Relaxed structures: I41/amd YSi2(001) on P-3m1 BaMg2P2(10-11)

10 cells of YSi2(001) on 4 of BaMg2P2(10-11), with [2-10] along [1-210]; the film is strained by −1.6% and −4.2% in the plane and +3.9% along its normal. The learned potential PET-MAD placed the film on the substrate, for up to three pairs of terminations. DFT then relaxed up to 6 Å on each side of the interface, with the rest of the substrate held and the rest of the film rigid, and the same atoms of each slab alone.

The strained slab of I41/amd YSi2(001) alone (80 Si and 40 Y atoms), relaxed in r2SCAN+rVV10:
120
Lattice="-8.7 0 0 0 -16.9263 0 0 0 26.88" pbc="T T F"
Si -0.667 -11.89 6.75
Si -4.147 -10.197 6.75
Si -2.408 -15.276 6.75
Si -5.888 -13.584 6.75
Si -7.627 -8.505 6.75
Si -2.408 -6.812 6.75
Si -5.887 -5.12 6.75
Si -0.667 -3.427 6.75
Si -4.147 -1.734 6.75
Si -7.628 -0.042 6.75
Y -5.017 -16.122 7.885
Y -8.497 -14.429 7.885
Y -3.277 -12.737 7.883
Y -6.757 -11.044 7.884
Y -1.537 -9.351 7.884
Y -5.017 -7.659 7.885
Y -8.497 -5.966 7.885
Y -3.277 -4.274 7.884
Y -6.757 -2.581 7.884
Y -1.537 -0.888 7.885
Si -2.407 -15.275 9.058
Si -5.887 -13.582 9.058
Si -0.667 -11.89 9.058
Si -4.147 -10.198 9.058
Si -7.627 -8.505 9.058
Si -2.407 -6.812 9.058
Si -5.887 -5.12 9.058
Si -0.667 -3.427 9.058
Si -4.147 -1.735 9.058
Si -7.627 -0.042 9.058
Si -0.667 -16.122 10.351
Si -4.147 -14.429 10.351
Si -7.627 -12.736 10.35
Si -2.407 -11.044 10.35
Si -5.887 -9.352 10.351
Si -0.667 -7.659 10.351
Si -4.147 -5.966 10.351
Si -7.627 -4.274 10.351
Si -2.407 -2.581 10.351
Si -5.887 -0.888 10.351
Y -6.756 -15.276 11.558
Y -1.536 -13.583 11.558
Y -5.016 -11.89 11.558
Y -8.496 -10.198 11.558
Y -3.276 -8.505 11.558
Y -6.756 -6.813 11.558
Y -1.536 -5.12 11.558
Y -5.016 -3.427 11.558
Y -8.496 -1.735 11.559
Y -3.276 -0.042 11.558
Si -0.666 -16.122 12.758
Si -4.146 -14.429 12.758
Si -7.626 -12.737 12.758
Si -2.406 -11.044 12.758
Si -5.886 -9.351 12.758
Si -0.666 -7.659 12.758
Si -4.146 -5.966 12.758
Si -7.626 -4.274 12.758
Si -2.406 -2.581 12.758
Si -5.886 -0.888 12.758
Si -5.013 -16.122 14.118
Si -8.493 -14.43 14.118
Si -3.273 -12.737 14.118
Si -6.753 -11.044 14.118
Si -1.533 -9.352 14.118
Si -5.013 -7.659 14.118
Si -8.493 -5.966 14.118
Si -3.273 -4.274 14.118
Si -6.753 -2.581 14.118
Si -1.533 -0.888 14.118
Y -2.404 -15.277 15.258
Y -5.885 -13.584 15.258
Y -0.664 -11.892 15.258
Y -4.144 -10.199 15.258
Y -7.624 -8.506 15.258
Y -2.404 -6.814 15.258
Y -5.885 -5.121 15.258
Y -0.664 -3.429 15.258
Y -4.144 -1.736 15.258
Y -7.624 -0.043 15.258
Si -5.017 -16.124 16.47
Si -8.497 -14.432 16.47
Si -3.277 -12.739 16.47
Si -6.757 -11.046 16.47
Si -1.537 -9.354 16.47
Si -5.017 -7.661 16.47
Si -8.497 -5.968 16.47
Si -3.277 -4.276 16.47
Si -6.757 -2.583 16.47
Si -1.537 -0.891 16.47
Si -6.756 -15.273 17.769
Si -1.536 -13.581 17.769
Si -5.016 -11.888 17.769
Si -8.496 -10.195 17.769
Si -3.276 -8.503 17.769
Si -6.756 -6.81 17.769
Si -1.536 -5.118 17.769
Si -5.016 -3.425 17.769
Si -8.496 -1.732 17.769
Si -3.276 -0.04 17.769
Y -0.668 -16.122 18.949
Y -4.149 -14.429 18.949
Y -7.628 -12.737 18.949
Y -2.408 -11.044 18.949
Y -5.888 -9.351 18.949
Y -0.668 -7.659 18.949
Y -4.149 -5.966 18.949
Y -7.628 -4.273 18.949
Y -2.408 -2.581 18.949
Y -5.888 -0.888 18.949
Si -6.763 -15.276 20.08
Si -1.543 -13.584 20.08
Si -5.023 -11.891 20.08
Si -8.503 -10.199 20.08
Si -3.283 -8.506 20.08
Si -6.763 -6.813 20.08
Si -1.543 -5.121 20.08
Si -5.023 -3.428 20.08
Si -8.503 -1.735 20.08
Si -3.283 -0.043 20.08
